Relaxed structures: K(110) on Ti-ended Ti2AlC(0001) (211 MAX structure)

The metal film is strained to fit the substrate, and the learned potential PET-MAD placed it. DFT then relaxed the substrate's upper half and the film's two nearest planes, with the rest of the film rigid.

The strained film alone (24 K atoms), relaxed in r2SCAN+rVV10:
24
Lattice="-4.5741 -7.9226 0 13.7224 -2.6409 0 0 0 37.1257" pbc="T T F"
K 5.858 -3.591 20.35
K 8.041 -8.383 20.368
K 3.464 -7.513 20.368
K -1.113 -6.641 20.375
K 10.431 -4.461 20.367
K 1.281 -2.721 20.361
K 6.936 -5.977 24.139
K 2.348 -5.124 24.141
K -2.215 -4.223 24.139
K 9.233 -2.019 24.087
K 4.647 -1.164 24.082
K 0.082 -0.264 24.075
K 8.035 -8.426 27.928
K 3.461 -7.546 27.928
K -1.113 -6.665 27.928
K 10.322 -4.465 27.928
K 5.748 -3.584 27.928
K 1.174 -2.704 27.928
K 6.892 -6.005 31.677
K 2.318 -5.125 31.677
K -2.256 -4.245 31.677
K 9.179 -2.044 31.677
K 4.605 -1.163 31.677
K 0.031 -0.283 31.677

The substrate's slab alone (30 Al, 30 C and 60 Ti atoms), relaxed in r2SCAN+rVV10:
120
Lattice="-4.5741 -7.9226 0 13.7224 -2.6409 0 0 0 37.1257" pbc="T T F"
Al 3.049 -8.803 5.5
Al 6.098 -8.803 5.5
Al 9.148 -8.803 5.5
Al -1.525 -6.162 5.5
Al 1.524 -6.162 5.5
Al 4.574 -6.162 5.5
Al 7.623 -6.162 5.5
Al 10.673 -6.162 5.5
Al 0 -3.521 5.5
Al 3.049 -3.521 5.5
Al 6.098 -3.521 5.5
Al 9.148 -3.521 5.5
Al 12.197 -3.521 5.5
Al 1.524 -0.881 5.5
Al 4.574 -0.881 5.5
Ti 7.623 -9.683 7.73
Ti -3.05 -7.043 7.73
Ti -0.001 -7.043 7.73
Ti 3.049 -7.043 7.73
Ti 6.098 -7.043 7.73
Ti 9.148 -7.043 7.73
Ti -1.525 -4.402 7.73
Ti 1.524 -4.402 7.73
Ti 4.574 -4.402 7.73
Ti 7.623 -4.402 7.73
Ti 10.672 -4.402 7.73
Ti -0.001 -1.761 7.73
Ti 3.049 -1.761 7.73
Ti 6.098 -1.761 7.73
Ti 9.148 -1.761 7.73
C -1.525 -7.923 8.892
C 1.524 -7.923 8.892
C 4.574 -7.923 8.892
C 7.623 -7.923 8.892
C -3.05 -5.282 8.892
C 0 -5.282 8.892
C 3.049 -5.282 8.892
C 6.098 -5.282 8.892
C 9.148 -5.282 8.892
C -1.525 -2.641 8.892
C 1.524 -2.641 8.892
C 4.574 -2.641 8.892
C 7.623 -2.641 8.892
C 10.673 -2.641 8.892
C 0 0 8.892
Ti 3.049 -8.803 10.03
Ti 6.099 -8.803 10.03
Ti 9.148 -8.803 10.03
Ti -1.525 -6.162 10.03
Ti 1.525 -6.162 10.03
Ti 4.574 -6.162 10.03
Ti 7.624 -6.162 10.03
Ti 10.673 -6.162 10.03
Ti 0 -3.521 10.03
Ti 3.049 -3.521 10.03
Ti 6.099 -3.521 10.03
Ti 9.148 -3.521 10.03
Ti 12.198 -3.521 10.03
Ti 1.525 -0.88 10.03
Ti 4.574 -0.88 10.03
Al 7.624 -9.683 12.305
Al -3.049 -7.042 12.305
Al 0 -7.042 12.305
Al 3.049 -7.042 12.305
Al 6.099 -7.042 12.305
Al 9.148 -7.042 12.305
Al -1.525 -4.401 12.305
Al 1.525 -4.401 12.305
Al 4.574 -4.401 12.305
Al 7.624 -4.401 12.305
Al 10.673 -4.401 12.305
Al 0 -1.761 12.305
Al 3.049 -1.761 12.305
Al 6.099 -1.761 12.305
Al 9.148 -1.761 12.305
Ti 3.049 -8.802 14.572
Ti 6.098 -8.802 14.572
Ti 9.148 -8.802 14.572
Ti -1.525 -6.161 14.572
Ti 1.524 -6.161 14.572
Ti 4.574 -6.161 14.572
Ti 7.623 -6.161 14.572
Ti 10.672 -6.161 14.572
Ti -0.001 -3.52 14.572
Ti 3.049 -3.52 14.572
Ti 6.098 -3.52 14.572
Ti 9.148 -3.52 14.572
Ti 12.197 -3.52 14.572
Ti 1.524 -0.88 14.572
Ti 4.573 -0.88 14.572
C -1.525 -7.922 15.747
C 1.524 -7.922 15.747
C 4.574 -7.922 15.747
C 7.623 -7.922 15.747
C -3.05 -5.281 15.747
C -0.001 -5.281 15.747
C 3.049 -5.281 15.747
C 6.098 -5.281 15.747
C 9.148 -5.281 15.747
C -1.525 -2.641 15.747
C 1.524 -2.641 15.747
C 4.574 -2.641 15.747
C 7.623 -2.641 15.747
C 10.672 -2.641 15.747
C -0.001 0 15.747
Ti 7.623 -9.683 16.864
Ti -3.05 -7.042 16.864
Ti -0.001 -7.042 16.864
Ti 3.049 -7.042 16.864
Ti 6.098 -7.042 16.864
Ti 9.148 -7.042 16.864
Ti -1.525 -4.401 16.864
Ti 1.524 -4.401 16.864
Ti 4.574 -4.401 16.864
Ti 7.623 -4.401 16.864
Ti 10.672 -4.401 16.864
Ti -0.001 -1.761 16.864
Ti 3.049 -1.761 16.864
Ti 6.098 -1.761 16.864
Ti 9.148 -1.761 16.864

The strained film alone (24 K atoms), relaxed in r2SCAN+rVV10:
24
Lattice="-4.5741 -7.9226 0 13.7224 -2.6409 0 0 0 37.1257" pbc="T T F"
K 8.044 -8.511 19.134
K 3.47 -7.631 19.134
K -1.104 -6.75 19.134
K 10.331 -4.55 19.134
K 5.757 -3.669 19.134
K 1.183 -2.789 19.134
K 6.901 -6.09 22.883
K 2.326 -5.21 22.883
K -2.248 -4.33 22.883
K 9.188 -2.129 22.883
K 4.614 -1.249 22.883
K 0.039 -0.368 22.883
K 8.044 -8.511 26.631
K 3.47 -7.631 26.631
K -1.104 -6.75 26.631
K 10.331 -4.55 26.631
K 5.757 -3.669 26.631
K 1.183 -2.789 26.631
K 6.901 -6.09 30.38
K 2.326 -5.21 30.38
K -2.248 -4.33 30.38
K 9.188 -2.129 30.38
K 4.614 -1.249 30.38
K 0.039 -0.368 30.38
